Relaxed point defects in ZrLu3C3 (I4132)

Each is one defect in a periodic cell, named by the atoms that it adds and removes. Nearby atoms may have rearranged, and its site needn't be the most stable one. Unless it was free, the lattice is the bulk crystal's, which may come from another functional.

One interstitial H atom (C24HLu24Zr8, net moment 6.8 μB), relaxed in r2SCAN with the lattice free:
57
Lattice="-9.7426 -0.0025 -0.0025 -0.0025 -9.7426 0.0025 0.0025 -0.0025 9.7426" pbc="T T T"
Lu -1.236 -3.526 1.114
Lu -8.544 -1.317 1.127
Lu -1.35 -8.622 1.228
C -3.67 -8.523 1.243
C -6.105 -6.059 1.246
Lu -8.429 -5.958 1.234
C -8.531 -3.636 1.218
Zr -6.107 -3.638 1.23
C -3.685 -3.622 1.229
C -6.094 -1.214 1.232
Zr -3.67 -1.204 1.234
C -1.243 -1.203 1.219
Lu -5.99 -8.508 1.343
Lu -3.784 -6.073 1.346
Lu -3.786 -3.634 3.552
Lu -6.004 -1.2 3.551
C -6.095 -8.501 3.665
Zr -3.668 -8.516 3.667
C -1.244 -8.515 3.676
C -8.528 -6.076 3.677
Zr -6.11 -6.074 3.664
C -3.68 -6.086 3.665
Lu -8.427 -3.741 3.668
C -6.108 -3.65 3.655
H -8.539 -1.205 3.663
C -3.668 -1.191 3.652
Lu -1.332 -1.09 3.66
Lu -8.537 -8.412 3.778
Lu -1.228 -6.192 3.778
Lu -6.102 -8.396 5.988
Lu -3.667 -6.19 5.985
C -8.55 -8.502 6.096
C -3.653 -8.512 6.085
Zr -1.232 -8.513 6.101
Zr -8.541 -6.079 6.095
C -6.117 -6.076 6.088
C -1.216 -6.092 6.102
Lu -6.216 -3.756 6.103
C -8.539 -3.652 6.11
C -1.227 -1.194 6.111
Lu -3.55 -1.092 6.095
Lu -1.119 -3.642 6.217
Lu -8.652 -1.21 6.199
Lu -8.652 -8.519 8.419
Lu -1.116 -6.077 8.423
Lu -3.554 -8.628 8.536
C -1.233 -8.528 8.522
C -8.539 -6.067 8.524
Lu -6.219 -5.963 8.538
Zr -8.538 -3.637 8.537
C -1.219 -3.628 8.537
C -8.55 -1.219 8.534
C -3.656 -1.205 8.547
Zr -1.226 -1.204 8.535
C -6.12 -3.641 8.552
Lu -3.669 -3.525 8.65
Lu -6.108 -1.318 8.653
